Relaxed structures: Mo on InGaAs2(110)

The contact is strained to fit the semiconductor's face, in one or more orientations, and the learned potential PET-MAD chose the terminations. DFT then relaxed each cell, with the semiconductor's middle held.

A periodic cell with two interfaces (As49Ga20In21Mo80), relaxed in r2SCAN:
170
Lattice="4.1541 5.9201 0 -12.4624 5.9201 0 0.5194 3.8628 35.4027" pbc="T T T"
As -2.077 1.363 1.038
Ga -8.308 5.92 1.038
Ga -4.154 5.92 1.038
Ga 0 5.92 1.038
As -10.385 7.283 1.038
As -6.231 7.283 1.038
As -2.077 7.283 1.038
Ga -8.308 11.84 1.038
In -2.077 2.96 3.116
As -8.308 4.557 3.116
As -4.154 4.557 3.116
As 0 4.557 3.116
In -10.385 8.88 3.116
In -6.231 8.88 3.116
In -2.077 8.88 3.116
As -8.308 10.478 3.116
Ga -8.308 5.92 5.193
Ga -4.154 5.92 5.193
Ga 0 5.92 5.193
As -10.385 7.283 5.193
As -6.231 7.283 5.193
As -2.077 7.283 5.193
As 2.077 7.283 5.193
Ga -8.308 11.84 5.193
As -8.346 10.355 7.044
In -2.168 3.075 7.179
In -6.157 8.953 7.216
As -4.073 10.49 7.249
As 0.008 4.548 7.289
As -4.249 4.61 7.277
In -10.406 8.757 7.373
In -2.123 8.698 7.519
In -3.335 6.498 9.119
Ga -8.917 11.479 9.081
As 2.026 7.422 9.352
Ga -0.27 5.693 9.47
Ga -8.439 5.337 9.598
As -9.379 7.684 9.647
As -6.378 8.641 9.88
As -5.955 6.295 10.195
As -2.197 4.054 10.541
As -6.987 11.932 10.543
As 1.816 4.583 10.678
As -1.472 8.73 10.659
Mo -0.852 1.783 11.725
Mo -4.257 5.221 11.745
Mo -1.746 6.309 11.689
Mo 0.782 6.879 11.679
Mo -8.184 9.097 11.715
Mo -5.479 10.026 11.741
Mo -10.777 8.305 11.835
Mo -2.924 10.578 11.812
Mo -5.82 7.4 12.791
Mo -3.255 8.122 12.859
Mo -2.174 3.593 13.022
Mo 0.352 4.425 13.003
Mo -8.444 6.718 12.975
Mo -9.508 11.077 12.975
Mo -0.621 8.846 13.085
Mo -6.918 11.789 13.075
Mo -6.199 4.903 14.25
Mo -3.603 5.664 14.186
Mo -7.242 9.35 14.23
Mo 0.016 1.911 14.331
Mo -1.02 6.352 14.271
Mo 1.591 7.102 14.283
Mo -9.863 8.584 14.279
Mo -4.647 10.06 14.26
Mo -4.974 7.601 15.447
Mo 1.256 4.624 15.516
Mo -7.561 6.875 15.458
Mo -2.387 8.321 15.493
Mo -1.346 3.899 15.56
Mo 0.234 9.075 15.56
Mo -8.621 11.275 15.563
Mo -5.995 12.025 15.551
Mo -5.333 5.121 16.787
Mo -2.745 5.853 16.826
Mo -0.141 6.584 16.828
Mo -11.576 8.067 16.841
Mo -8.962 8.814 16.845
Mo -6.37 9.544 16.806
Mo -3.771 10.276 16.816
Mo 2.45 7.308 16.876
Mo -0.464 4.105 18.111
Mo 2.12 4.852 18.121
Mo -6.688 7.087 18.077
Mo -4.104 7.82 18.059
Mo -1.506 8.544 18.099
Mo 1.084 9.281 18.102
Mo -7.726 11.514 18.126
Mo -5.126 12.264 18.073
Mo -1.89 6.05 19.323
Mo -4.482 5.313 19.362
Mo 0.731 6.801 19.445
Mo 3.323 7.559 19.442
Mo -10.692 8.294 19.432
Mo -8.082 9.031 19.369
Mo -5.469 9.785 19.427
Mo -2.905 10.514 19.363
Mo -6.85 11.757 20.634
Mo -2.216 3.56 20.683
Mo 0.392 4.322 20.675
Mo -8.386 6.565 20.67
Mo -5.797 7.304 20.653
Mo -3.221 8.04 20.667
Mo -0.64 8.768 20.657
Mo -9.454 11.027 20.712
Mo -3.592 5.538 21.846
Mo -1.052 6.223 21.801
Mo -9.799 8.547 21.893
Mo -7.234 9.248 21.91
Mo -2.03 10.711 21.921
Mo 1.597 7.088 22.04
Mo -4.595 9.985 21.958
Mo -8.291 13.738 22.081
Mo -5.907 12.058 23.134
Mo -1.368 3.901 23.245
Mo -7.489 6.663 23.201
Mo -4.938 7.535 23.229
Mo -2.394 8.102 23.178
Mo -8.618 11.183 23.152
Mo 1.317 4.61 23.308
Mo 0.237 9.12 23.382
As -0.212 6.564 24.075
As -6.25 9.723 24.187
Ga -9.025 8.837 24.328
As -3.409 5.589 24.369
As -2.069 10.463 24.434
As -7.747 13.083 24.662
As 0.159 3.511 25.396
In 2.327 6.159 25.613
As -3.618 8.627 25.789
In -5.366 11.943 25.862
In -5.777 6.882 25.993
As 0.833 8.481 26.036
In -1.482 7.203 26.436
As -8.1 8.145 26.454
Ga 0.505 3.908 28.087
Ga -3.6 9.786 28.131
Ga 0.57 9.793 28.114
As -9.889 11.173 28.085
As -1.519 11.17 28.088
As -1.556 5.258 28.161
Ga -7.904 9.773 28.232
As -5.779 10.997 28.211
In -5.712 6.823 30.21
In -1.558 6.823 30.21
In 2.596 6.823 30.21
As -7.789 8.42 30.21
As -3.635 8.42 30.21
As 0.519 8.42 30.21
In -5.712 12.743 30.21
As -7.789 14.34 30.21
Ga 0.519 3.863 32.287
As -1.558 5.226 32.287
Ga -7.789 9.783 32.287
Ga -3.635 9.783 32.287
Ga 0.519 9.783 32.287
As -9.866 11.146 32.287
As -5.712 11.146 32.287
As -1.558 11.146 32.287
In -5.712 6.823 34.364
In -1.558 6.823 34.364
In 2.596 6.823 34.364
As -7.789 8.42 34.364
As -3.635 8.42 34.364
As 0.519 8.42 34.364
In -5.712 12.743 34.364
As -7.789 14.34 34.364

A periodic cell with two interfaces (As28Ga13In12Mo44), relaxed in r2SCAN:
97
Lattice="4.1541 5.9201 0 -4.1541 5.9201 0 0.4597 -1.4979 40.8115" pbc="T T T"
Ga 0 0 1.038
Ga 0 5.92 1.038
As -2.077 7.283 1.038
As 2.077 7.283 1.038
In -2.077 2.96 3.116
In 2.077 2.96 3.116
As 0 4.557 3.116
As 0 10.478 3.116
Ga 0 0 5.193
Ga 0 5.92 5.193
As -2.077 7.283 5.193
As 2.077 7.283 5.193
In -2.089 2.995 7.236
In 2.083 2.939 7.284
As 0.015 4.559 7.295
As -0.02 10.497 7.259
Ga -0.017 0.047 9.296
As 2.056 7.303 9.301
Ga 0.013 5.893 9.392
As -2.061 7.249 9.359
In -2.169 3.052 11.274
As -0.094 10.588 11.358
In 2.113 2.846 11.487
As 0.053 4.544 11.526
Ga 3.847 5.472 13.721
As -1.736 7.279 13.684
As 1.624 8.062 13.709
Mo -1.747 4.662 13.814
Ga 1.047 5.034 13.789
Mo 0.053 7.048 15.576
Mo -1.047 1.908 15.743
Mo 0.764 9.615 15.7
Mo 1.883 2.821 15.829
Mo -2.884 6.24 15.773
Mo -0.434 4.451 15.851
Mo 2.506 5.264 15.875
Mo 1.632 7.46 17.933
Mo 0.446 2.379 18.002
Mo -1.958 4.065 17.977
Mo 1.023 4.942 18.046
Mo 4.009 5.746 18.014
Mo -1.321 6.594 17.977
Mo -0.741 9.111 17.954
Mo -1.059 1.966 20.215
Mo 1.921 2.803 20.21
Mo -0.452 4.498 20.239
Mo 2.518 5.351 20.206
Mo -2.821 6.189 20.214
Mo 0.139 7.041 20.231
Mo 0.732 9.558 20.226
Mo 0.444 2.383 22.45
Mo -1.351 6.615 22.439
Mo 1.626 7.463 22.444
Mo -0.16 -0.151 22.462
Mo -1.936 4.077 22.451
Mo 1.031 4.919 22.458
Mo -0.755 9.164 22.453
Mo 0.151 7.034 24.627
Mo -1.019 1.969 24.69
Mo 1.909 2.825 24.663
Mo -0.463 4.517 24.653
Mo 2.504 5.344 24.723
Mo -2.859 6.187 24.66
Mo 0.707 9.597 24.708
Mo 0.397 2.429 26.839
Mo -1.427 6.626 26.787
Mo 1.55 7.485 26.809
Mo -1.894 4.079 26.903
Mo -0.794 9.09 26.913
Mo 1.076 4.929 27.009
Mo -0.149 -0.166 27.085
As 0.089 6.827 28.817
As -1.081 1.701 28.86
As 2.7 4.594 29.035
Mo 0.801 9.338 28.955
As -2.521 5.828 29.05
Ga -0.08 4.04 29.246
In -1.685 7.351 31.381
As 0.472 3.176 31.542
As 0.424 8.942 31.544
In 2.558 7.493 31.65
As -1.634 5.793 33.515
Ga 0.463 4.483 33.598
As 2.584 5.74 33.569
Ga 0.494 10.302 33.554
As 0.46 3.059 35.619
In -1.617 7.382 35.619
In 2.537 7.382 35.619
As 0.46 8.98 35.619
Ga 0.46 4.422 37.696
As -1.617 5.785 37.696
As 2.537 5.785 37.696
Ga 0.46 10.342 37.696
As 0.46 3.059 39.773
In -1.617 7.382 39.773
In 2.537 7.382 39.773
As 0.46 8.98 39.773

A periodic cell with two interfaces (As42Ga18In18Mo64), relaxed in r2SCAN:
142
Lattice="0 5.9201 0 -12.4624 0 0 -2.7992 -0.546 39.0329" pbc="T T T"
Ga -12.462 0 1.039
Ga -8.308 0 1.039
Ga -4.154 0 1.039
As -10.385 1.363 1.039
As -6.231 1.363 1.039
As -2.077 1.363 1.039
In -10.385 2.96 3.116
In -6.231 2.96 3.116
In -2.077 2.96 3.116
As -12.462 4.557 3.116
As -8.308 4.557 3.116
As -4.154 4.557 3.116
Ga -12.462 0 5.193
Ga -8.308 0 5.193
Ga -4.154 0 5.193
As -10.385 1.363 5.193
As -6.231 1.363 5.193
As -2.077 1.363 5.193
As -12.461 4.55 7.243
In -6.231 2.936 7.297
In -10.377 2.979 7.261
In -2.083 2.98 7.261
As -8.287 4.562 7.269
As -4.174 4.561 7.268
Ga -12.462 -0.053 9.331
Ga -8.322 0.026 9.327
Ga -4.137 0.027 9.325
As -10.409 1.314 9.294
As -2.051 1.316 9.294
As -6.23 1.39 9.426
In -10.334 2.906 11.322
In -2.131 2.903 11.326
As -12.464 4.466 11.34
In -6.229 3.172 11.397
As -8.418 4.673 11.414
As -4.043 4.676 11.412
As -12.466 2.048 13.847
Ga -12.465 5.103 13.757
Ga -9.324 5.117 13.8
Ga -3.141 5.12 13.801
As -9.406 2.128 13.852
As -3.059 2.124 13.855
As -6.228 2.172 13.923
As -6.23 5.143 13.944
Mo -10.897 0.643 15.47
Mo -1.566 0.644 15.477
Mo -7.791 0.728 15.459
Mo -4.678 0.726 15.467
Mo -10.91 3.593 15.477
Mo -7.797 3.615 15.494
Mo -4.664 3.615 15.494
Mo -1.556 3.596 15.48
Mo -12.465 2.132 17.04
Mo -9.345 5.101 17.039
Mo -6.23 5.111 17.026
Mo -3.12 5.099 17.047
Mo -9.362 2.144 17.069
Mo -3.105 2.143 17.078
Mo -6.233 2.155 17.094
Mo -12.463 5.088 17.052
Mo -10.908 0.657 18.681
Mo -7.786 0.663 18.681
Mo -4.674 0.662 18.692
Mo -1.561 0.66 18.685
Mo -10.911 3.613 18.679
Mo -7.788 3.631 18.689
Mo -4.672 3.63 18.69
Mo -1.561 3.618 18.687
Mo -12.468 2.136 20.27
Mo -9.343 2.14 20.267
Mo -6.226 2.142 20.286
Mo -3.121 2.14 20.283
Mo -12.47 5.101 20.272
Mo -9.344 5.106 20.266
Mo -6.227 5.104 20.285
Mo -3.125 5.103 20.287
Mo -14.033 0.662 21.936
Mo -10.905 0.663 21.922
Mo -7.777 0.661 21.926
Mo -14.03 3.624 21.928
Mo -10.907 3.624 21.895
Mo -7.781 3.621 21.919
Mo -4.674 3.62 21.924
Mo -4.673 0.663 21.963
Mo -12.478 2.142 23.503
Mo -9.34 2.14 23.503
Mo -12.48 5.117 23.504
Mo -9.339 5.111 23.499
Mo -6.227 2.13 23.554
Mo -3.122 2.138 23.564
Mo -6.222 5.1 23.564
Mo -3.125 5.107 23.57
Mo -10.92 3.634 25.029
Mo -10.918 0.669 25.149
Mo -14.018 3.634 25.14
Mo -7.802 3.626 25.125
Mo -14.04 0.674 25.233
Mo -7.767 0.66 25.189
Mo -4.673 3.632 25.156
Mo -4.67 0.657 25.313
Mo -12.386 2.219 26.7
Mo -9.396 2.183 26.684
Mo -12.433 5.082 26.687
Mo -9.401 5.082 26.676
Mo -6.275 2.197 26.772
Mo -3.085 2.243 26.823
Mo -6.329 4.91 26.89
Mo -3.023 4.972 26.896
As -7.872 0.613 28.045
As -4.684 0.578 28.005
As -13.929 0.717 28.067
As -10.91 0.654 28.241
As -10.853 3.612 28.208
As -2.626 4.047 29.448
As -6.727 4.037 29.508
In -8.822 2.46 29.799
In -4.662 2.498 29.948
In -12.63 3.31 30.318
As -13.199 0.99 31.633
Ga -11.331 5.293 31.729
Ga -6.96 5.332 31.693
Ga -2.775 5.378 31.67
As -9.122 0.708 31.752
As -4.876 0.748 31.828
In -13.185 2.414 33.84
In -9.03 2.414 33.84
In -4.876 2.414 33.84
As -11.108 4.011 33.84
As -6.953 4.011 33.84
As -2.799 4.011 33.84
As -13.185 0.817 35.917
As -9.03 0.817 35.917
As -4.876 0.817 35.917
Ga -11.108 5.374 35.917
Ga -6.953 5.374 35.917
Ga -2.799 5.374 35.917
In -13.185 2.414 37.994
In -9.03 2.414 37.994
In -4.876 2.414 37.994
As -11.108 4.011 37.994
As -6.953 4.011 37.994
As -2.799 4.011 37.994
